Relaxed structures from a DFT study of CH2CH adsorbed on Mo(110) precovered with 8.0 O per nm²

They can include metastable forms and reference structures, such as a clean host or a free molecule. Learned potentials proposed many of the starting structures, and made any amorphous part.

A slab (C2H3Mo64O9), relaxed in rev-vdW-DF2 with the first 32 atoms held:
78
Lattice="10.9074 0 0 -3.6358 10.2836 0 0 0 22.5" pbc="T T F"
Mo 0 0 6
Mo 2.727 0 6
Mo 5.454 0 6
Mo 8.181 0 6
Mo -0.909 2.571 6
Mo 1.818 2.571 6
Mo 4.545 2.571 6
Mo 7.272 2.571 6
Mo -1.818 5.142 6
Mo 0.909 5.142 6
Mo 3.636 5.142 6
Mo 6.363 5.142 6
Mo -2.727 7.713 6
Mo 0 7.713 6
Mo 2.727 7.713 6
Mo 5.454 7.713 6
Mo 0.909 1.285 8.226
Mo 3.636 1.285 8.226
Mo 6.363 1.285 8.226
Mo 9.089 1.285 8.226
Mo 0 3.856 8.226
Mo 2.727 3.856 8.226
Mo 5.454 3.856 8.226
Mo 8.181 3.856 8.226
Mo -0.909 6.427 8.226
Mo 1.818 6.427 8.226
Mo 4.545 6.427 8.226
Mo 7.272 6.427 8.226
Mo -1.818 8.998 8.226
Mo 0.909 8.998 8.226
Mo 3.636 8.998 8.226
Mo 6.363 8.998 8.226
Mo 4.524 2.596 10.427
Mo -1.808 5.129 10.428
Mo 0.929 5.139 10.424
Mo 6.347 5.134 10.42
Mo 3.617 5.159 10.38
Mo 2.709 0.018 10.526
Mo 10.896 0.01 10.473
Mo -0.899 2.574 10.508
Mo 1.821 2.598 10.467
Mo 7.275 2.563 10.503
Mo -0.018 7.713 10.516
Mo 2.741 7.689 10.473
Mo 5.436 7.684 10.452
Mo 8.167 7.714 10.503
Mo 1.822 10.281 10.453
Mo 4.532 10.267 10.499
Mo 5.343 3.923 12.547
Mo 2.693 3.821 12.626
Mo 4.637 6.422 12.641
Mo 9.111 1.228 12.737
Mo 3.619 1.253 12.683
Mo 6.244 1.375 12.666
Mo -0.12 3.878 12.677
Mo 8.092 3.912 12.676
Mo -0.783 6.382 12.685
Mo 1.919 6.364 12.664
Mo 7.399 6.441 12.661
Mo 0.944 8.998 12.65
Mo 6.307 8.985 12.684
Mo 0.812 1.144 12.808
Mo -1.874 9.067 12.828
Mo 3.535 9.071 12.854
O 2.177 2.329 13.843
O 6.624 3.05 13.811
O 0.61 7.344 13.832
O 3.292 7.38 13.849
O 7.528 0.439 13.892
O 9.438 3.005 13.865
O -2.106 7.28 13.901
O 6.021 7.327 13.856
O -0.29 9.921 13.898
C 10.285 0.113 14.281
C -2.858 10.202 14.653
H -2.582 9.158 14.925
H 9.612 0.546 15.044
H 1.27 0.586 15.38

A slab (C2H3Mo64O9), relaxed in rev-vdW-DF2 with the first 32 atoms held:
78
Lattice="10.9074 0 0 -3.6358 10.2836 0 0 0 22.5" pbc="T T F"
Mo 0 0 6
Mo 2.727 0 6
Mo 5.454 0 6
Mo 8.181 0 6
Mo -0.909 2.571 6
Mo 1.818 2.571 6
Mo 4.545 2.571 6
Mo 7.272 2.571 6
Mo -1.818 5.142 6
Mo 0.909 5.142 6
Mo 3.636 5.142 6
Mo 6.363 5.142 6
Mo -2.727 7.713 6
Mo 0 7.713 6
Mo 2.727 7.713 6
Mo 5.454 7.713 6
Mo 0.909 1.285 8.226
Mo 3.636 1.285 8.226
Mo 6.363 1.285 8.226
Mo 9.089 1.285 8.226
Mo 0 3.856 8.226
Mo 2.727 3.856 8.226
Mo 5.454 3.856 8.226
Mo 8.181 3.856 8.226
Mo -0.909 6.427 8.226
Mo 1.818 6.427 8.226
Mo 4.545 6.427 8.226
Mo 7.272 6.427 8.226
Mo -1.818 8.998 8.226
Mo 0.909 8.998 8.226
Mo 3.636 8.998 8.226
Mo 6.363 8.998 8.226
Mo 0.004 0.004 10.448
Mo 5.447 0.023 10.432
Mo 1.816 2.592 10.437
Mo -0.057 7.738 10.444
Mo 5.449 7.7 10.447
Mo 2.711 0.019 10.507
Mo 8.173 0.011 10.478
Mo -0.907 2.562 10.475
Mo 4.539 2.587 10.463
Mo 7.253 2.574 10.454
Mo 6.336 5.142 10.504
Mo 9.058 5.129 10.451
Mo 0.883 5.158 10.512
Mo 3.594 5.182 10.484
Mo 2.685 7.742 10.476
Mo 8.154 7.735 10.479
Mo 9.128 1.249 12.623
Mo 3.635 1.383 12.581
Mo 3.59 9.028 12.588
Mo 6.352 1.394 12.72
Mo 8.169 3.8 12.741
Mo -0.021 3.92 12.668
Mo 2.718 3.901 12.746
Mo 5.418 3.914 12.675
Mo -1.186 6.358 12.682
Mo 7.148 6.41 12.676
Mo 1.617 6.535 12.677
Mo 4.333 6.52 12.723
Mo -1.773 8.961 12.677
Mo 6.254 8.983 12.689
Mo 0.924 9.165 12.718
Mo 0.887 1.244 12.759
O -0.101 7.754 13.736
O 7.821 2.137 13.92
O 2.363 2.239 13.867
O -1.341 4.761 13.929
O 6.812 4.785 13.873
O 1.361 4.915 13.857
O 4.09 4.872 13.888
O 5.814 7.384 13.885
O 2.356 9.977 13.881
C 10.363 0.29 14.229
H -2.658 8.971 14.512
C -2.802 10.113 14.477
H 9.847 0.743 15.089
H 1.337 0.215 15.378

A slab (C2H3Mo64O9), relaxed in rev-vdW-DF2 with the first 32 atoms held:
78
Lattice="10.9074 0 0 -3.6358 10.2836 0 0 0 22.5" pbc="T T F"
Mo 0 0 6
Mo 2.727 0 6
Mo 5.454 0 6
Mo 8.181 0 6
Mo -0.909 2.571 6
Mo 1.818 2.571 6
Mo 4.545 2.571 6
Mo 7.272 2.571 6
Mo -1.818 5.142 6
Mo 0.909 5.142 6
Mo 3.636 5.142 6
Mo 6.363 5.142 6
Mo -2.727 7.713 6
Mo 0 7.713 6
Mo 2.727 7.713 6
Mo 5.454 7.713 6
Mo 0.909 1.285 8.226
Mo 3.636 1.285 8.226
Mo 6.363 1.285 8.226
Mo 9.089 1.285 8.226
Mo 0 3.856 8.226
Mo 2.727 3.856 8.226
Mo 5.454 3.856 8.226
Mo 8.181 3.856 8.226
Mo -0.909 6.427 8.226
Mo 1.818 6.427 8.226
Mo 4.545 6.427 8.226
Mo 7.272 6.427 8.226
Mo -1.818 8.998 8.226
Mo 0.909 8.998 8.226
Mo 3.636 8.998 8.226
Mo 6.363 8.998 8.226
Mo 5.441 0.005 10.426
Mo 4.555 2.561 10.445
Mo 7.225 2.577 10.441
Mo 3.642 5.14 10.421
Mo 2.717 7.72 10.442
Mo 2.725 0.005 10.499
Mo 10.898 0.011 10.466
Mo 1.84 2.584 10.488
Mo 9.983 2.588 10.472
Mo 6.359 5.129 10.51
Mo 9.078 5.146 10.464
Mo 0.909 5.152 10.508
Mo -0.015 7.723 10.467
Mo 5.459 7.683 10.471
Mo 8.165 7.732 10.453
Mo 4.541 10.278 10.484
Mo 9.088 1.338 12.58
Mo 7.288 6.452 12.626
Mo 3.604 9.008 12.563
Mo 3.618 1.253 12.654
Mo 6.276 1.283 12.737
Mo 2.759 3.775 12.678
Mo -0.041 3.914 12.666
Mo 5.416 3.894 12.685
Mo 1.844 6.332 12.685
Mo 4.47 6.482 12.679
Mo -1.007 6.554 12.688
Mo 0.941 8.923 12.728
Mo -1.848 9.085 12.689
Mo 0.803 1.33 12.752
Mo 8.223 3.823 12.767
Mo 6.322 9.018 12.763
O 5.903 5.55 13.811
O 2.308 2.178 13.883
O 6.849 2.87 13.869
O 1.411 4.713 13.855
O -1.391 4.873 13.874
O 0.488 7.293 13.872
O 4.835 8.103 13.881
O -0.393 9.904 13.863
O 2.354 9.925 13.873
C 10.212 0.518 14.208
H 7.508 8.7 14.268
C -3.174 9.932 14.373
H 9.709 0.853 15.133
H -2.663 9.927 15.347

A slab (C2H3Mo64O9), relaxed in rev-vdW-DF2 with the first 32 atoms held:
78
Lattice="10.9074 0 0 -3.6358 10.2836 0 0 0 22.5" pbc="T T F"
Mo 0 0 6
Mo 2.727 0 6
Mo 5.454 0 6
Mo 8.181 0 6
Mo -0.909 2.571 6
Mo 1.818 2.571 6
Mo 4.545 2.571 6
Mo 7.272 2.571 6
Mo -1.818 5.142 6
Mo 0.909 5.142 6
Mo 3.636 5.142 6
Mo 6.363 5.142 6
Mo -2.727 7.713 6
Mo 0 7.713 6
Mo 2.727 7.713 6
Mo 5.454 7.713 6
Mo 0.909 1.285 8.226
Mo 3.636 1.285 8.226
Mo 6.363 1.285 8.226
Mo 9.089 1.285 8.226
Mo 0 3.856 8.226
Mo 2.727 3.856 8.226
Mo 5.454 3.856 8.226
Mo 8.181 3.856 8.226
Mo -0.909 6.427 8.226
Mo 1.818 6.427 8.226
Mo 4.545 6.427 8.226
Mo 7.272 6.427 8.226
Mo -1.818 8.998 8.226
Mo 0.909 8.998 8.226
Mo 3.636 8.998 8.226
Mo 6.363 8.998 8.226
Mo 2.704 0.029 10.447
Mo -0.887 2.578 10.414
Mo 1.803 2.589 10.429
Mo 7.278 2.566 10.433
Mo 0.008 7.71 10.445
Mo 5.429 7.747 10.45
Mo 8.188 0 10.482
Mo 10.883 0.022 10.48
Mo 4.538 2.571 10.452
Mo 0.915 5.125 10.469
Mo 6.342 5.147 10.489
Mo 9.081 5.14 10.507
Mo 3.618 5.156 10.488
Mo 2.687 7.696 10.461
Mo 8.164 7.737 10.503
Mo 1.836 10.273 10.498
Mo 3.597 1.306 12.571
Mo 9.015 1.375 12.629
Mo 0.016 3.872 12.649
Mo 0.878 1.328 12.71
Mo 6.311 1.331 12.704
Mo 5.542 3.845 12.681
Mo 8.247 3.841 12.699
Mo 2.763 3.851 12.718
Mo 4.514 6.431 12.661
Mo -0.927 6.471 12.657
Mo 7.077 6.539 12.714
Mo -1.833 8.979 12.661
Mo 0.827 9.039 12.677
Mo 3.698 8.969 12.697
Mo 1.702 6.48 12.793
Mo 6.278 8.981 12.791
O 4.859 0.399 13.826
O -1.293 4.837 13.829
O 4.189 4.862 13.848
O -2.286 7.362 13.835
O 2.34 2.172 13.873
O 1.384 4.818 13.868
O 6.909 4.817 13.856
O 2.163 8.078 13.881
O -3.178 9.963 13.855
C 7.846 0.467 14.166
C 4.754 9.458 14.598
H 7.066 0.893 14.844
H 5.835 9.435 14.883
H 4.21 8.879 15.36

A slab (C2H3Mo64O9), relaxed in rev-vdW-DF2 with the first 32 atoms held:
78
Lattice="10.9074 0 0 -3.6358 10.2836 0 0 0 22.5" pbc="T T F"
Mo 0 0 6
Mo 2.727 0 6
Mo 5.454 0 6
Mo 8.181 0 6
Mo -0.909 2.571 6
Mo 1.818 2.571 6
Mo 4.545 2.571 6
Mo 7.272 2.571 6
Mo -1.818 5.142 6
Mo 0.909 5.142 6
Mo 3.636 5.142 6
Mo 6.363 5.142 6
Mo -2.727 7.713 6
Mo 0 7.713 6
Mo 2.727 7.713 6
Mo 5.454 7.713 6
Mo 0.909 1.285 8.226
Mo 3.636 1.285 8.226
Mo 6.363 1.285 8.226
Mo 9.089 1.285 8.226
Mo 0 3.856 8.226
Mo 2.727 3.856 8.226
Mo 5.454 3.856 8.226
Mo 8.181 3.856 8.226
Mo -0.909 6.427 8.226
Mo 1.818 6.427 8.226
Mo 4.545 6.427 8.226
Mo 7.272 6.427 8.226
Mo -1.818 8.998 8.226
Mo 0.909 8.998 8.226
Mo 3.636 8.998 8.226
Mo 6.363 8.998 8.226
Mo 5.451 0.01 10.426
Mo 7.249 2.579 10.45
Mo 3.645 5.141 10.423
Mo 2.722 7.716 10.438
Mo -0.001 0.004 10.465
Mo 2.727 0.004 10.495
Mo 1.842 2.588 10.493
Mo 4.564 2.558 10.453
Mo 9.991 2.579 10.458
Mo 6.361 5.134 10.523
Mo -1.824 5.166 10.467
Mo 0.91 5.154 10.501
Mo 0.008 7.727 10.453
Mo 5.454 7.689 10.469
Mo 8.168 7.72 10.464
Mo 4.54 10.279 10.481
Mo 3.63 1.257 12.65
Mo 9.108 1.309 12.6
Mo -0.027 3.877 12.644
Mo 3.619 9.007 12.561
Mo 0.801 1.307 12.747
Mo 2.788 3.776 12.687
Mo 8.261 3.797 12.681
Mo 5.409 3.9 12.699
Mo 1.832 6.338 12.673
Mo 7.307 6.437 12.678
Mo -0.977 6.543 12.737
Mo 4.498 6.47 12.67
Mo 0.955 8.933 12.707
Mo -1.821 9.068 12.675
Mo 6.299 1.284 12.778
Mo 6.323 8.986 12.762
O 1.352 4.696 13.835
O 5.855 5.531 13.834
O 2.312 2.177 13.873
O 6.866 2.868 13.855
O 8.671 5.442 13.869
O 0.499 7.292 13.886
O 4.837 8.092 13.886
O -0.372 9.903 13.851
O 2.37 9.929 13.881
C 10.232 0.49 14.22
H 7.545 8.693 14.265
C -3.144 9.916 14.369
H 9.755 0.846 15.151
H -2.621 9.921 15.337

A slab (Mo64O9), relaxed in rev-vdW-DF2 with the first 32 atoms held:
73
Lattice="10.9074 0 0 -3.6358 10.2836 0 0 0 22.5" pbc="T T F"
Mo 0 0 6
Mo 2.727 0 6
Mo 5.454 0 6
Mo 8.181 0 6
Mo -0.909 2.571 6
Mo 1.818 2.571 6
Mo 4.545 2.571 6
Mo 7.272 2.571 6
Mo -1.818 5.142 6
Mo 0.909 5.142 6
Mo 3.636 5.142 6
Mo 6.363 5.142 6
Mo -2.727 7.713 6
Mo 0 7.713 6
Mo 2.727 7.713 6
Mo 5.454 7.713 6
Mo 0.909 1.285 8.226
Mo 3.636 1.285 8.226
Mo 6.363 1.285 8.226
Mo 9.089 1.285 8.226
Mo 0 3.856 8.226
Mo 2.727 3.856 8.226
Mo 5.454 3.856 8.226
Mo 8.181 3.856 8.226
Mo -0.909 6.427 8.226
Mo 1.818 6.427 8.226
Mo 4.545 6.427 8.226
Mo 7.272 6.427 8.226
Mo -1.818 8.998 8.226
Mo 0.909 8.998 8.226
Mo 3.636 8.998 8.226
Mo 6.363 8.998 8.226
Mo 1.8 2.578 10.443
Mo 7.266 2.574 10.418
Mo 5.432 7.742 10.431
Mo 2.708 0.026 10.462
Mo 5.459 0.001 10.48
Mo 8.179 -0.001 10.463
Mo 10.897 0.004 10.47
Mo 4.534 2.571 10.455
Mo 9.997 2.555 10.461
Mo 0.911 5.131 10.478
Mo 6.34 5.148 10.49
Mo 9.076 5.142 10.506
Mo 3.614 5.158 10.49
Mo 0.002 7.72 10.457
Mo 2.703 7.718 10.487
Mo 8.169 7.729 10.498
Mo 3.622 1.302 12.591
Mo 9.002 1.362 12.562
Mo 3.667 8.942 12.648
Mo 0.904 1.34 12.727
Mo 6.346 1.332 12.667
Mo 8.243 3.836 12.708
Mo 0.012 3.875 12.66
Mo 2.769 3.852 12.72
Mo 5.539 3.85 12.677
Mo -0.933 6.473 12.669
Mo 4.527 6.465 12.67
Mo 7.068 6.542 12.714
Mo -1.848 8.981 12.679
Mo 0.807 9.036 12.7
Mo 6.255 9.055 12.7
Mo 1.656 6.446 12.804
O 4.981 0.394 13.814
O -1.298 4.834 13.839
O 6.906 4.827 13.849
O 4.202 4.881 13.842
O -2.307 7.373 13.839
O 2.246 8.066 13.835
O -3.297 9.988 13.835
O 2.364 2.17 13.887
O 1.394 4.795 13.889
